Relaxed structures: Sb on ZnS(001)

The contact is strained to fit the semiconductor's face, in one or more orientations, and the learned potential PET-MAD chose the terminations. DFT then relaxed each cell, with the semiconductor's middle held.

A periodic cell with two interfaces (S54Sb33Zn51), relaxed in r2SCAN:
138
Lattice="-7.6198 0 0 -3.8099 -11.4297 0 -2.4506 -0.1813 37.5627" pbc="T T T"
S -7.62 -9.525 0.673
S -3.81 -9.525 0.673
S -7.62 -5.715 0.673
S -3.81 -5.715 0.673
S -7.62 -1.905 0.673
S -3.81 -1.905 0.673
Zn -9.525 -9.525 2.021
Zn -5.715 -9.525 2.021
Zn -9.525 -5.715 2.021
Zn -5.715 -5.715 2.021
Zn -5.715 -1.905 2.021
Zn -1.905 -1.905 2.021
S -9.525 -11.43 3.368
S -5.715 -11.43 3.368
S -9.525 -7.62 3.368
S -5.715 -7.62 3.368
S -5.715 -3.81 3.368
S -1.905 -3.81 3.368
Zn -11.43 -11.43 4.715
Zn -7.62 -11.43 4.715
Zn -7.62 -7.62 4.715
Zn -3.81 -7.62 4.715
Zn -7.62 -3.81 4.715
Zn -3.81 -3.81 4.715
S -3.813 -9.526 6.035
S -3.81 -5.712 6.035
S -7.628 -9.525 6.085
S -7.628 -5.713 6.085
S -7.622 -1.911 6.053
S -3.811 -1.898 6.053
Zn -9.566 -9.527 7.431
Zn -5.688 -9.525 7.42
Zn -9.564 -5.705 7.434
Zn -5.687 -5.71 7.419
Zn -5.717 -1.908 7.41
Zn -1.907 -1.904 7.41
S -9.711 -11.438 8.796
S -5.538 -11.431 8.788
S -9.725 -7.617 8.803
S -5.528 -7.618 8.785
S -5.533 -3.807 8.788
S -2.083 -3.796 8.801
Zn -7.624 -7.621 9.339
Zn -7.615 -3.602 9.386
Zn -3.813 -0.198 9.373
Sb -11.415 -9.91 11.772
Sb -3.81 -5.423 11.782
Sb -7.606 -7.675 12.116
Sb -7.618 -3.064 12.088
Sb -3.813 -0.815 12.064
Sb -8.948 -9.987 13.415
Sb -4.963 -7.664 13.36
Sb -8.969 -5.425 13.45
Sb -5.027 -3.199 13.387
Sb -1.195 -0.692 13.373
Sb -6.28 -9.978 15.665
Sb -10.055 -7.545 15.685
Sb -6.23 -5.332 15.67
Sb -2.415 -3.058 15.696
Sb -6.263 -0.842 15.687
Sb -7.505 -7.65 17.071
Sb -3.669 -5.327 17.138
Sb -7.487 -3.121 17.146
Sb -3.699 -0.797 17.119
Sb -11.344 -10.061 17.161
Sb -8.694 -9.922 19.278
Sb -8.578 -0.494 19.32
Sb -4.916 -7.514 19.38
Sb -8.71 -5.394 19.475
Sb -4.907 -3.146 19.591
Sb -6.13 -9.823 20.774
Sb -9.959 -7.715 20.783
Sb -6.12 -0.679 20.858
Sb -6.18 -5.396 21.003
Sb -9.954 -3.259 21.049
Sb -11.476 -9.724 23.375
Sb -8.503 -9.698 23.427
Sb -10.163 -5.053 23.423
S -8.359 -3.797 24.64
S -4.251 -3.763 24.687
S -8.204 -7.703 24.822
S -4.304 -7.744 24.765
S -8.108 -0.261 24.756
S -4.371 -0.254 24.805
Zn -6.306 -4.151 25.872
Zn -6.231 -11.541 26.079
Zn -6.248 -7.875 26.096
Zn -10.077 -7.784 26.219
Zn -10.089 -3.844 26.248
Zn -6.256 -0.237 26.178
S -6.262 -5.923 27.383
S -6.27 -2.225 27.372
S -10.069 -9.727 27.492
S -6.246 -9.704 27.491
S -10.081 -5.837 27.484
S -2.446 -1.964 27.523
Zn -11.964 -9.708 28.841
Zn -8.163 -9.71 28.828
Zn -8.15 -5.89 28.793
Zn -4.381 -5.882 28.801
Zn -8.124 -2.094 28.805
Zn -4.401 -2.092 28.793
S -8.16 -7.791 30.147
S -8.159 -3.996 30.149
S -4.365 -3.987 30.15
S -11.98 -7.786 30.152
S -8.15 -0.192 30.161
S -4.369 -0.191 30.153
Zn -10.069 -7.797 31.503
Zn -6.261 -7.8 31.51
Zn -10.071 -3.992 31.5
Zn -6.262 -3.991 31.511
Zn -6.258 -0.179 31.518
Zn -2.451 -0.188 31.499
S -10.07 -9.706 32.848
S -6.261 -9.706 32.848
S -10.07 -5.896 32.848
S -6.261 -5.896 32.848
S -10.07 -2.086 32.848
S -6.261 -2.086 32.848
Zn -11.975 -9.706 34.195
Zn -8.165 -9.706 34.195
Zn -8.165 -5.896 34.195
Zn -4.356 -5.896 34.195
Zn -8.165 -2.086 34.195
Zn -4.356 -2.086 34.195
S -11.975 -7.801 35.542
S -8.165 -7.801 35.542
S -8.165 -3.991 35.542
S -4.356 -3.991 35.542
S -8.165 -0.181 35.542
S -4.356 -0.181 35.542
Zn -10.07 -7.801 36.889
Zn -6.261 -7.801 36.889
Zn -10.07 -3.991 36.889
Zn -6.261 -3.991 36.889
Zn -6.261 -0.181 36.889
Zn -2.451 -0.181 36.889

A periodic cell with two interfaces (S63Sb39Zn61), relaxed in r2SCAN:
163
Lattice="3.8099 7.6198 0 -11.4297 3.8099 0 2.2396 2.3943 38.165" pbc="T T T"
S -3.81 1.905 0.673
S 0 1.905 0.673
S -7.62 5.715 0.673
S -3.81 5.715 0.673
S 0 5.715 0.673
S -7.62 9.525 0.673
S -3.81 9.525 0.673
Zn -1.905 1.905 2.021
Zn -9.525 5.715 2.021
Zn -5.715 5.715 2.021
Zn -1.905 5.715 2.021
Zn 1.905 5.715 2.021
Zn -5.715 9.525 2.021
Zn -1.905 9.525 2.021
S -9.525 3.81 3.368
S -5.715 3.81 3.368
S -1.905 3.81 3.368
S 1.905 3.81 3.368
S -5.715 7.62 3.368
S -1.905 7.62 3.368
S 1.905 7.62 3.368
Zn -7.62 3.81 4.715
Zn -3.81 3.81 4.715
Zn 0 3.81 4.715
Zn -7.62 7.62 4.715
Zn -3.81 7.62 4.715
Zn 0 7.62 4.715
Zn 3.81 7.62 4.715
S -3.826 1.908 6.057
S 0.025 1.908 6.06
S -7.63 5.71 6.063
S -3.828 5.714 6.053
S 0.009 5.713 6.06
S -7.612 9.524 6.055
S -3.815 9.533 6.061
Zn -1.898 1.897 7.366
Zn -5.732 5.701 7.413
Zn -1.913 5.722 7.377
Zn 1.921 5.691 7.414
Zn -5.717 9.55 7.424
Zn -1.922 9.57 7.421
Zn -9.513 5.699 7.457
S -1.969 3.806 8.707
S -5.731 7.617 8.727
S -1.91 7.63 8.708
S 1.981 7.625 8.715
S -5.741 3.835 8.817
S 1.936 3.81 8.783
S -5.716 11.417 8.809
Zn 0.05 7.717 9.946
Zn -0.057 3.692 9.985
Zn -3.828 7.619 10.038
Zn -3.818 3.808 10.147
Zn -7.651 3.841 10.211
Zn 3.814 7.561 10.22
Zn -7.542 7.654 10.194
S -0.003 5.752 11.255
S 0.11 9.48 11.439
S -0.155 1.931 11.452
S -7.588 5.741 11.55
S -3.881 5.761 11.469
S -3.89 9.451 11.463
S -7.507 9.525 11.576
Zn 1.945 4.942 12.243
Sb -1.898 9.099 12.816
Sb -1.921 6.093 12.873
Sb -9.63 6.202 12.913
Sb 1.162 7.34 15.422
Sb -5.823 11.151 15.4
Sb -0.763 3.538 15.461
Sb -5.175 3.625 15.518
Sb -7.713 7.403 15.51
Sb -3.369 7.369 15.638
Sb 1.394 4.842 16.932
Sb 3.334 8.619 16.897
Sb -1.116 8.687 16.939
Sb -7.553 4.865 16.95
Sb -2.995 4.814 17.053
Sb -5.615 8.72 17.052
Sb -9.621 6.043 19.339
Sb -3.285 9.847 19.345
Sb -7.765 9.865 19.329
Sb -5.151 6.034 19.415
Sb -0.766 6.072 19.362
Sb 1.155 9.872 19.367
Sb -0.507 3.563 20.829
Sb -7.486 7.34 20.821
Sb 1.431 7.334 20.819
Sb -5.576 11.143 20.783
Sb -4.945 3.498 20.863
Sb -3.018 7.368 20.865
Sb -5.262 8.665 23.121
Sb -7.095 4.632 23.204
Sb -2.488 4.619 23.205
Sb 3.663 8.495 23.21
Sb 1.784 4.827 23.252
Sb -0.485 6.349 24.318
Sb -9.315 6.042 24.448
Sb -4.908 6.086 24.412
Sb 1.2 9.637 24.508
Sb -7.419 9.834 24.714
Sb -3.237 9.84 24.817
Zn -5.065 10.075 26.68
Zn -1.12 6.209 26.825
Sb 2.888 10.008 26.764
Zn -5.311 6.188 26.988
Zn 1.908 2.43 27.05
S -1.566 8.129 27.927
S -5.419 4.185 27.961
S 2.208 4.437 27.998
S 2.244 8.047 28.041
S -5.384 8.184 28.053
S -5.402 11.867 28.122
S -1.597 4.343 28.155
Zn 0.241 8.158 29.339
Zn -3.671 4.29 29.434
Zn -7.369 8.109 29.37
Zn -3.375 8.084 29.357
Zn -3.403 11.919 29.409
Zn 0.457 4.339 29.485
Zn 4.099 8.046 29.475
S -7.284 6.21 30.738
S -3.482 6.203 30.742
S -3.462 9.992 30.734
S 0.338 6.262 30.757
S -7.292 9.973 30.787
S 0.324 10.012 30.751
S 4.145 10.008 30.757
Zn -9.181 6.2 32.104
Zn -5.386 6.212 32.102
Zn -1.575 6.203 32.101
Zn 2.229 6.207 32.121
Zn -5.357 10.009 32.1
Zn -1.579 10.011 32.108
Zn 2.234 10.017 32.103
S -1.57 4.299 33.45
S 2.24 4.299 33.45
S -5.38 8.109 33.45
S -1.57 8.109 33.45
S 2.24 8.109 33.45
S -5.38 11.919 33.45
S -1.57 11.919 33.45
Zn -3.475 4.299 34.797
Zn 0.335 4.299 34.797
Zn -7.285 8.109 34.797
Zn -3.475 8.109 34.797
Zn 0.335 8.109 34.797
Zn 4.145 8.109 34.797
Zn -3.475 11.919 34.797
S -7.285 6.204 36.145
S -3.475 6.204 36.145
S 0.335 6.204 36.145
S -7.285 10.014 36.145
S -3.475 10.014 36.145
S 0.335 10.014 36.145
S 4.145 10.014 36.145
Zn -9.19 6.204 37.492
Zn -5.38 6.204 37.492
Zn -1.57 6.204 37.492
Zn 2.24 6.204 37.492
Zn -5.38 10.014 37.492
Zn -1.57 10.014 37.492
Zn 2.24 10.014 37.492

A periodic cell with two interfaces (S67Sb49Zn64), relaxed in r2SCAN:
180
Lattice="-7.6198 0 0 -3.8099 -15.2396 0 -0.216 -2.8227 37.9594" pbc="T T T"
S -7.62 -13.335 0.673
S -3.81 -13.335 0.673
S -7.62 -9.525 0.673
S -3.81 -9.525 0.673
S -7.62 -5.715 0.673
S -3.81 -5.715 0.673
S -7.62 -1.905 0.673
S -3.81 -1.905 0.673
Zn -9.525 -13.335 2.021
Zn -5.715 -13.335 2.021
Zn -9.525 -9.525 2.021
Zn -5.715 -9.525 2.021
Zn -5.715 -5.715 2.021
Zn -1.905 -5.715 2.021
Zn -5.715 -1.905 2.021
Zn -1.905 -1.905 2.021
S -9.525 -15.24 3.368
S -5.715 -15.24 3.368
S -9.525 -11.43 3.368
S -5.715 -11.43 3.368
S -5.715 -7.62 3.368
S -1.905 -7.62 3.368
S -5.715 -3.81 3.368
S -1.905 -3.81 3.368
Zn -7.62 -15.24 4.715
Zn -3.81 -15.24 4.715
Zn -7.62 -11.43 4.715
Zn -3.81 -11.43 4.715
Zn -7.62 -7.62 4.715
Zn -3.81 -7.62 4.715
Zn -7.62 -3.81 4.715
Zn -3.81 -3.81 4.715
S -7.623 -5.709 6.045
S -3.817 -5.712 6.041
S -7.617 -13.327 6.081
S -3.796 -13.328 6.072
S -7.64 -9.532 6.059
S -3.828 -9.533 6.056
S -7.614 -1.908 6.06
S -3.79 -1.909 6.055
Zn -5.698 -13.337 7.428
Zn -9.548 -9.554 7.41
Zn -5.735 -9.53 7.406
Zn -5.717 -5.703 7.392
Zn -1.913 -5.696 7.382
Zn -5.698 -1.91 7.397
Zn -1.893 -1.928 7.428
Zn -9.522 -13.316 7.454
S -9.468 -15.255 8.747
S -5.657 -15.253 8.749
S -5.742 -7.61 8.709
S -1.938 -7.614 8.685
S -5.704 -3.811 8.746
S -9.571 -11.41 8.841
S -5.746 -11.419 8.786
S -1.918 -3.839 8.776
Zn -7.665 -7.623 10.028
Zn -3.83 -7.529 10.037
Zn -3.743 -15.336 10.114
Zn -7.556 -15.249 10.101
Zn -7.604 -3.893 10.102
Zn -7.635 -11.368 10.182
Zn -3.898 -11.214 10.185
Zn -3.834 -3.792 10.153
S -7.759 -5.797 11.444
S -7.443 -2.007 11.431
S -7.481 -13.334 11.455
S -7.73 -9.435 11.478
S -3.74 -9.322 11.487
S -3.785 -5.718 11.482
S -3.816 -1.878 11.487
Sb -3.749 -13.343 11.806
Sb -5.752 -9.095 12.896
Sb -5.781 -6.055 12.881
Sb -1.785 -2.057 12.894
Sb -9.077 -13.934 13.321
Sb -5.582 -14.427 13.624
Sb -7.569 -12.357 15.638
Sb -3.657 -10.171 15.724
Sb -7.534 -7.986 15.782
Sb -3.664 -5.826 15.778
Sb -7.472 -3.681 15.774
Sb -3.673 -1.511 15.849
Sb -3.675 -14.553 15.892
Sb -8.792 -10.172 17.235
Sb -4.958 -8.007 17.239
Sb -4.927 -12.298 17.252
Sb -8.756 -5.822 17.3
Sb -4.957 -3.702 17.311
Sb -1.126 -1.562 17.32
Sb -8.516 -14.506 17.357
Sb -6.243 -14.528 19.595
Sb -10.134 -12.368 19.558
Sb -6.277 -10.164 19.58
Sb -2.442 -8.013 19.598
Sb -6.233 -5.829 19.624
Sb -2.404 -3.664 19.637
Sb -6.228 -1.484 19.633
Sb -7.536 -12.347 21.047
Sb -7.477 -16.722 21.109
Sb -3.655 -14.547 21.121
Sb -3.738 -10.178 21.067
Sb -7.52 -8 21.105
Sb -3.685 -5.84 21.117
Sb -7.48 -3.652 21.131
Sb -8.774 -14.525 23.448
Sb -5.032 -12.377 23.431
Sb -5.023 -8.019 23.376
Sb -4.885 -3.644 23.445
Sb -4.94 -16.716 23.481
Sb -8.84 -10.17 23.485
Sb -1.164 -5.814 23.523
Sb -9.987 -16.733 24.941
Sb -10.119 -12.367 24.937
Sb -6.263 -10.165 24.932
Sb -6.181 -5.83 24.936
Sb -6.236 -14.547 24.968
Sb -2.523 -7.994 24.958
Sb -2.412 -3.633 25.057
Sb -7.708 -7.774 27.387
S -4.094 -15.903 27.726
S -7.799 -12.288 27.665
S -4.043 -4.912 27.66
S -7.855 -5.286 27.852
Zn -5.849 -4.854 28.975
Zn -2.246 -4.892 28.983
Zn -10.235 -16.213 29.322
Zn -9.264 -12.377 29.3
Zn -6.359 -12.368 29.318
Zn -9.273 -8.465 29.328
Zn -5.53 -16.218 29.354
Zn -6.239 -8.438 29.382
S -9.739 -14.258 30.54
S -9.742 -10.436 30.487
S -5.882 -10.434 30.514
S -5.943 -2.881 30.463
S -2.142 -2.906 30.476
S -5.949 -14.254 30.57
S -2.149 -6.635 30.624
S -5.891 -6.579 30.657
Zn -7.848 -2.859 31.85
Zn -4.041 -2.829 31.843
Zn -7.851 -14.279 31.93
Zn -4.026 -14.237 31.921
Zn -7.823 -10.431 31.911
Zn -3.998 -10.43 31.914
Zn -7.838 -6.604 31.902
Zn -4.012 -6.635 31.946
S -7.836 -16.157 33.245
S -4.026 -16.157 33.245
S -7.836 -12.347 33.245
S -4.026 -12.347 33.245
S -7.836 -8.538 33.245
S -4.026 -8.538 33.245
S -7.836 -4.728 33.245
S -4.026 -4.728 33.245
Zn -9.741 -16.157 34.592
Zn -5.931 -16.157 34.592
Zn -9.741 -12.347 34.592
Zn -5.931 -12.347 34.592
Zn -5.931 -8.538 34.592
Zn -2.121 -8.538 34.592
Zn -5.931 -4.728 34.592
Zn -2.121 -4.728 34.592
S -9.741 -14.252 35.939
S -5.931 -14.252 35.939
S -9.741 -10.443 35.939
S -5.931 -10.443 35.939
S -5.931 -6.633 35.939
S -2.121 -6.633 35.939
S -5.931 -2.823 35.939
S -2.121 -2.823 35.939
Zn -7.836 -14.252 37.286
Zn -4.026 -14.252 37.286
Zn -7.836 -10.443 37.286
Zn -4.026 -10.443 37.286
Zn -7.836 -6.633 37.286
Zn -4.026 -6.633 37.286
Zn -7.836 -2.823 37.286
Zn -4.026 -2.823 37.286

A periodic cell with two interfaces (S47Sb40Zn45), relaxed in r2SCAN:
132
Lattice="-7.6198 0 0 -3.8099 -11.4297 0 -1.5433 -5.6522 36.5562" pbc="T T T"
S -7.62 -9.525 0.673
S -3.81 -9.525 0.673
S -7.62 -5.715 0.673
S -3.81 -5.715 0.673
S -7.62 -1.905 0.673
S -3.81 -1.905 0.673
Zn -9.525 -9.525 2.021
Zn -5.715 -9.525 2.021
Zn -5.715 -5.715 2.021
Zn -1.905 -5.715 2.021
Zn -5.715 -1.905 2.021
Zn -1.905 -1.905 2.021
S -9.525 -11.43 3.368
S -5.715 -11.43 3.368
S -9.525 -7.62 3.368
S -5.715 -7.62 3.368
S -5.715 -3.81 3.368
S -1.905 -3.81 3.368
Zn -7.62 -11.43 4.715
Zn -3.81 -11.43 4.715
Zn -7.62 -7.62 4.715
Zn -3.81 -7.62 4.715
Zn -7.62 -3.81 4.715
Zn -3.81 -3.81 4.715
S -7.619 -9.516 6.047
S -3.814 -9.529 6.046
S -7.622 -1.901 6.048
S -3.808 -1.914 6.048
S -7.626 -5.718 6.067
S -3.816 -5.709 6.064
Zn -9.532 -9.533 7.405
Zn -5.712 -9.532 7.414
Zn -5.72 -5.711 7.442
Zn -1.915 -5.715 7.442
Zn -5.721 -1.894 7.407
Zn -1.899 -1.896 7.415
S -9.333 -11.428 8.762
S -5.897 -11.429 8.774
S -9.701 -7.632 8.788
S -5.553 -7.624 8.795
S -5.882 -3.794 8.792
S -1.749 -3.803 8.801
Zn -3.801 -11.411 9.377
Zn -7.627 -7.861 9.417
Zn -3.816 -3.54 9.445
Sb -3.825 -6.729 11.792
Sb -7.628 -4.536 11.774
Sb -7.67 -8.98 11.97
Sb -3.869 -2.284 11.952
Sb -3.889 -11.333 12.09
Sb -8.946 -6.695 13.347
Sb -1.305 -2.329 13.328
Sb -8.927 -11.332 13.413
Sb -5.114 -8.922 13.359
Sb -5.143 -4.56 13.357
Sb -10.053 -13.603 15.59
Sb -6.242 -11.351 15.58
Sb -10.053 -9.091 15.582
Sb -6.281 -6.785 15.641
Sb -2.475 -4.476 15.645
Sb -3.717 -11.342 17.032
Sb -7.561 -13.537 17.079
Sb -7.571 -9.156 17.087
Sb -3.763 -6.728 17.088
Sb -7.582 -4.529 17.098
Sb -8.577 -11.338 19.202
Sb -8.598 -6.688 19.244
Sb -4.874 -13.649 19.284
Sb -4.861 -9.054 19.288
Sb -4.8 -4.585 19.264
Sb -6.15 -11.34 20.686
Sb -6.123 -6.762 20.726
Sb -2.309 -4.522 20.723
Sb -10.031 -13.597 20.853
Sb -10.033 -9.108 20.88
Sb -10.787 -11.351 22.795
Sb -7.186 -4.213 22.85
Sb -3.357 -7.022 22.878
Sb -7.176 -13.524 23.075
Sb -7.187 -9.167 23.086
Sb -8.527 -6.885 24.392
Sb -4.735 -4.372 24.36
Sb -8.482 -11.355 24.516
Sb -4.701 -13.672 24.604
Sb -4.697 -9.03 24.596
S -5.347 -15.448 26.365
S -5.412 -11.344 26.422
S -5.344 -7.281 26.371
S -9.15 -14.667 26.499
S -9.153 -8.074 26.495
Zn -11.082 -15.262 27.692
Zn -7.215 -15.126 27.716
Zn -7.218 -7.614 27.716
Zn -3.458 -7.475 27.697
Zn -3.88 -11.365 28.049
Zn -6.922 -11.366 28.054
S -11.067 -13.32 29.128
S -3.446 -9.413 29.134
S -7.234 -5.692 29.099
S -3.424 -5.614 29.102
S -7.262 -13.291 29.191
S -7.263 -9.442 29.195
Zn -9.184 -13.271 30.519
Zn -5.337 -13.29 30.53
Zn -9.184 -9.463 30.522
Zn -5.337 -9.444 30.531
Zn -9.142 -5.654 30.465
Zn -5.333 -5.651 30.465
S -9.163 -15.177 31.842
S -5.353 -15.177 31.842
S -9.163 -11.367 31.842
S -5.353 -11.367 31.842
S -9.163 -7.557 31.842
S -5.353 -7.557 31.842
Zn -11.068 -15.177 33.189
Zn -7.258 -15.177 33.189
Zn -11.068 -11.367 33.189
Zn -7.258 -11.367 33.189
Zn -7.258 -7.557 33.189
Zn -3.448 -7.557 33.189
S -11.068 -13.272 34.536
S -7.258 -13.272 34.536
S -7.258 -9.462 34.536
S -3.448 -9.462 34.536
S -7.258 -5.652 34.536
S -3.448 -5.652 34.536
Zn -9.163 -13.272 35.883
Zn -5.353 -13.272 35.883
Zn -9.163 -9.462 35.883
Zn -5.353 -9.462 35.883
Zn -9.163 -5.652 35.883
Zn -5.353 -5.652 35.883
